Relaxed structures: P-4m2 Ga2AsP(112) [zincblende (110)] on Pnma YF3(010)

2 cells of Ga2AsP(112) on 3 of YF3(010), with [11-1] along [101]; the film is strained by −0.5% and −4.0% in the plane and +1.5% along its normal. The learned potential PET-MAD placed the film on the substrate, for up to three pairs of terminations. DFT then relaxed up to 6 Å on each side of the interface, with the rest of the substrate held and the rest of the film rigid, and the same atoms of each slab alone.

The interface (24 As, 108 F, 48 Ga, 24 P and 36 Y atoms), relaxed in r2SCAN+rVV10:
240
Lattice="4.3396 6.3697 0 -8.6792 6.3697 0 0 0 57.6" pbc="T T F"
F -0.599 1.006 6.759
F -1.571 4.191 6.759
F 2.769 4.191 6.759
F -4.939 7.376 6.759
F -0.599 7.376 6.759
F -1.571 10.561 6.759
Y -1.828 2.375 8.027
F -3.891 3.318 7.983
F 0.448 3.318 7.983
Y -4.68 5.559 8.026
Y -0.341 5.559 8.026
F -6.954 6.501 7.983
F -2.614 6.501 7.983
F 1.725 6.501 7.983
Y -6.168 8.745 8.027
Y -1.828 8.745 8.027
F -3.891 9.688 7.983
Y -4.68 11.929 8.026
F -0.55 1.052 9.343
F -1.62 4.237 9.345
F 2.72 4.237 9.345
F -4.889 7.422 9.343
F -0.55 7.422 9.343
F -1.62 10.607 9.345
F -2.689 2.14 10.178
F -3.819 5.327 10.178
F 0.52 5.327 10.178
F -7.028 8.51 10.178
F -2.689 8.51 10.178
F -3.819 11.697 10.178
Y 0.273 0.836 11.47
F -0.369 3.051 11.479
Y -2.446 4.021 11.47
Y 1.893 4.021 11.47
F -6.138 6.234 11.479
F -1.799 6.234 11.479
F 2.541 6.234 11.479
Y -4.067 7.206 11.47
Y 0.272 7.206 11.47
F -4.709 9.421 11.479
F -0.369 9.421 11.479
Y -2.447 10.391 11.47
F -2.68 2.127 12.758
F -3.829 5.311 12.758
F 0.511 5.311 12.758
F -7.02 8.496 12.758
F -2.68 8.496 12.758
F -3.829 11.681 12.758
F -0.511 1.058 13.621
F -1.659 4.243 13.621
F 2.68 4.243 13.621
F -4.85 7.428 13.621
F -0.511 7.428 13.621
F -1.659 10.613 13.621
Y -1.898 2.351 14.898
F -3.97 3.319 14.898
F 0.369 3.319 14.898
Y -4.611 5.535 14.898
Y -0.272 5.535 14.898
F -6.879 6.504 14.898
F -2.539 6.504 14.898
F 1.801 6.504 14.898
Y -6.238 8.72 14.898
Y -1.898 8.72 14.898
F -3.97 9.689 14.898
Y -4.611 11.905 14.898
F -0.511 1.058 16.176
F -1.659 4.243 16.176
F 2.68 4.243 16.176
F -4.85 7.428 16.176
F -0.511 7.428 16.176
F -1.659 10.613 16.176
F -2.68 2.127 17.038
F -3.829 5.311 17.038
F 0.511 5.311 17.038
F -7.02 8.496 17.038
F -2.68 8.496 17.038
F -3.829 11.681 17.038
Y 0.272 0.834 18.316
F -0.369 3.051 18.316
Y -2.441 4.019 18.316
Y 1.898 4.019 18.316
F -6.14 6.235 18.316
F -1.801 6.235 18.316
F 2.539 6.235 18.316
Y -4.068 7.204 18.316
Y 0.272 7.204 18.316
F -4.709 9.42 18.316
F -0.369 9.42 18.316
Y -2.441 10.389 18.316
F -2.68 2.127 19.593
F -3.829 5.311 19.593
F 0.511 5.311 19.593
F -7.02 8.496 19.593
F -2.68 8.496 19.593
F -3.829 11.681 19.593
F -0.511 1.058 20.456
F -1.659 4.243 20.456
F 2.68 4.243 20.456
F -4.85 7.428 20.456
F -0.511 7.428 20.456
F -1.659 10.613 20.456
Y -1.898 2.366 21.718
F -3.991 3.333 21.716
F 0.379 3.333 21.746
Y -4.618 5.528 21.749
Y -0.284 5.562 21.726
F -6.881 6.472 21.745
F -2.57 6.524 21.715
F 1.807 6.511 21.711
Y -6.227 8.707 21.709
F -3.959 9.69 21.737
Y -4.607 11.907 21.739
Y -1.899 8.713 21.753
F -0.505 1.055 22.985
F 2.721 4.22 22.976
F -1.695 4.294 22.977
F -0.557 7.434 23.048
F -4.902 7.381 23.072
F -1.667 10.572 23.093
F -2.75 2.169 23.781
F 0.556 5.372 23.797
F -6.987 8.461 23.821
F -3.84 5.334 23.903
F -2.785 8.456 23.896
F -3.835 11.672 24.057
F -0.354 3.162 24.939
Y 1.862 4.036 25.035
Y 0.229 0.976 25.135
Y -2.425 4.053 25.132
F 2.618 6.215 25.064
Y 0.412 7.171 25.223
Y -2.481 10.219 25.223
F -1.654 6.186 25.256
Y -4.152 7.139 25.283
F -0.425 9.351 25.327
F -4.723 9.488 25.316
F -6.297 6.127 25.465
F -2.418 2.158 26.19
F 1.565 2.336 26.328
F -3.813 5.291 26.411
F 0.719 5.281 26.372
F -2.724 8.337 26.428
F -0.224 0.551 27.201
As -1.474 4.327 28.354
As -5.635 7.454 28.402
P -3.571 10.664 28.413
P 0.494 7.519 28.471
Ga -7.853 6.592 28.774
Ga -3.533 3.364 29.033
Ga -5.62 9.757 28.977
Ga -1.502 6.6 29.085
Ga 1.61 6.729 30.419
Ga -0.534 3.614 30.52
Ga -2.722 9.913 30.494
As -0.484 1.199 30.55
P 1.676 4.377 30.577
Ga -4.913 6.843 30.628
As -4.86 4.43 30.681
P -2.728 7.582 30.747
As 0.64 7.548 32.541
P -1.568 4.366 32.556
Ga -1.592 6.718 32.612
Ga -8.167 6.802 32.622
P -5.974 7.578 32.601
Ga -5.984 9.929 32.568
As -3.75 10.759 32.556
Ga -3.767 3.591 32.665
Ga -0.562 3.559 34.544
Ga -4.901 6.744 34.544
P -0.519 1.205 34.585
P -4.859 4.39 34.585
As 1.663 4.391 34.579
Ga 1.632 6.802 34.62
As -2.677 7.576 34.579
Ga -2.708 9.987 34.62
Ga -3.811 3.567 36.534
Ga -8.151 6.752 36.534
As -1.586 4.399 36.569
Ga -1.617 6.81 36.611
As -5.926 7.584 36.569
P 0.572 7.583 36.575
Ga -5.957 9.995 36.611
P -3.768 10.768 36.575
Ga 1.619 6.76 38.525
Ga -2.72 9.945 38.525
As -0.496 1.222 38.56
Ga -0.527 3.633 38.601
As -4.835 4.407 38.56
P 1.662 4.407 38.566
Ga -4.867 6.818 38.601
P -2.678 7.591 38.566
Ga -1.63 6.769 40.516
Ga -5.97 9.953 40.516
Ga -3.776 3.642 40.592
P -1.587 4.415 40.557
Ga -8.116 6.826 40.592
P -5.927 7.6 40.557
As 0.595 7.6 40.551
As -3.745 10.785 40.551
P -0.497 1.238 42.548
Ga -0.54 3.592 42.507
P -4.836 4.423 42.548
As 1.685 4.424 42.542
Ga -4.879 6.777 42.507
As -2.654 7.608 42.542
Ga 1.654 6.835 42.583
Ga -2.686 10.019 42.583
Ga -3.789 3.6 44.497
As -1.564 4.432 44.532
Ga -8.128 6.785 44.497
As -5.904 7.617 44.532
P 0.594 7.616 44.538
P -3.746 10.801 44.538
Ga -1.595 6.843 44.574
Ga -5.935 10.028 44.574
As -0.461 1.22 46.538
Ga -0.486 3.633 46.527
As -4.801 4.405 46.538
P 1.701 4.424 46.549
Ga -4.826 6.818 46.527
Ga 1.634 6.781 46.475
P -2.639 7.609 46.549
Ga -2.705 9.966 46.475
P -1.556 4.441 48.47
P -5.895 7.626 48.47
As 0.599 7.613 48.504
As -3.741 10.798 48.504
Ga -3.738 3.662 48.617
Ga -8.078 6.847 48.617
Ga -1.648 6.797 48.578
Ga -5.988 9.982 48.578
Ga -0.225 3.414 50.075
Ga -4.565 6.599 50.075
Ga 2.031 6.576 50.112
Ga -2.308 9.761 50.112
P -0.311 1.186 50.687
P -4.65 4.371 50.687
As 1.86 4.293 50.81
As -2.48 7.478 50.81

The strained slab of P-4m2 Ga2AsP(112) [zincblende (110)] alone (24 As, 48 Ga and 24 P atoms), relaxed in r2SCAN+rVV10:
96
Lattice="4.3396 6.3697 0 -8.6792 6.3697 0 0 0 35.84" pbc="T T F"
As -1.405 4.319 6.656
As -5.744 7.504 6.656
P 0.677 7.465 6.773
P -3.663 10.65 6.773
Ga -3.454 3.321 7.355
Ga -7.794 6.506 7.355
Ga -1.359 6.598 7.398
Ga -5.698 9.783 7.398
Ga 1.593 6.747 8.839
Ga -2.747 9.931 8.84
Ga -0.577 3.659 8.895
Ga -4.917 6.844 8.895
As -0.512 1.232 8.961
As -4.851 4.417 8.961
P 1.63 4.397 9.003
P -2.709 7.582 9.003
P -1.606 4.388 10.926
Ga -1.644 6.741 10.944
P -5.946 7.573 10.926
As 0.591 7.58 10.919
Ga -5.984 9.926 10.944
As -3.748 10.765 10.92
Ga -3.805 3.626 11.005
Ga -8.145 6.811 11.005
P -0.534 1.222 12.943
Ga -0.577 3.576 12.902
P -4.874 4.407 12.943
As 1.647 4.408 12.937
Ga -4.917 6.761 12.902
As -2.692 7.593 12.937
Ga 1.616 6.819 12.978
Ga -2.723 10.004 12.978
Ga -3.827 3.584 14.893
As -1.602 4.416 14.928
Ga -8.166 6.769 14.893
As -5.941 7.601 14.928
P 0.556 7.6 14.934
P -3.784 10.785 14.934
Ga -1.633 6.827 14.969
Ga -5.973 10.012 14.969
As -0.511 1.24 16.919
As -4.851 4.424 16.919
P 1.646 4.424 16.924
Ga 1.603 6.777 16.884
P -2.693 7.609 16.924
Ga -2.736 9.962 16.884
Ga -0.543 3.65 16.96
Ga -4.882 6.835 16.96
P -1.603 4.432 18.915
Ga -1.646 6.786 18.874
P -5.942 7.617 18.915
As 0.579 7.617 18.909
Ga -5.985 9.97 18.874
As -3.76 10.802 18.909
Ga -3.792 3.659 18.951
Ga -8.131 6.843 18.951
P -0.512 1.255 20.906
Ga -0.555 3.609 20.865
P -4.852 4.44 20.906
As 1.67 4.441 20.9
Ga -4.895 6.794 20.865
Ga 1.638 6.852 20.941
As -2.67 7.626 20.9
Ga -2.701 10.037 20.941
Ga -3.804 3.617 22.856
As -1.58 4.449 22.891
Ga -8.144 6.802 22.856
Ga -1.611 6.86 22.932
As -5.919 7.634 22.891
P 0.578 7.633 22.897
Ga -5.95 10.045 22.932
P -3.761 10.818 22.897
Ga 1.619 6.798 24.833
Ga -2.721 9.983 24.833
As -0.477 1.238 24.896
Ga -0.502 3.65 24.885
As -4.816 4.423 24.896
P 1.685 4.441 24.908
Ga -4.842 6.835 24.885
P -2.655 7.626 24.908
P -1.571 4.458 26.828
P -5.911 7.643 26.828
Ga -1.664 6.814 26.937
As 0.583 7.63 26.862
Ga -6.003 9.999 26.937
As -3.756 10.815 26.862
Ga -3.754 3.679 26.975
Ga -8.093 6.864 26.975
Ga -0.24 3.431 28.434
Ga -4.58 6.616 28.434
Ga 2.016 6.593 28.47
Ga -2.324 9.778 28.47
P -0.326 1.203 29.045
P -4.666 4.388 29.045
As 1.844 4.31 29.168
As -2.495 7.495 29.168
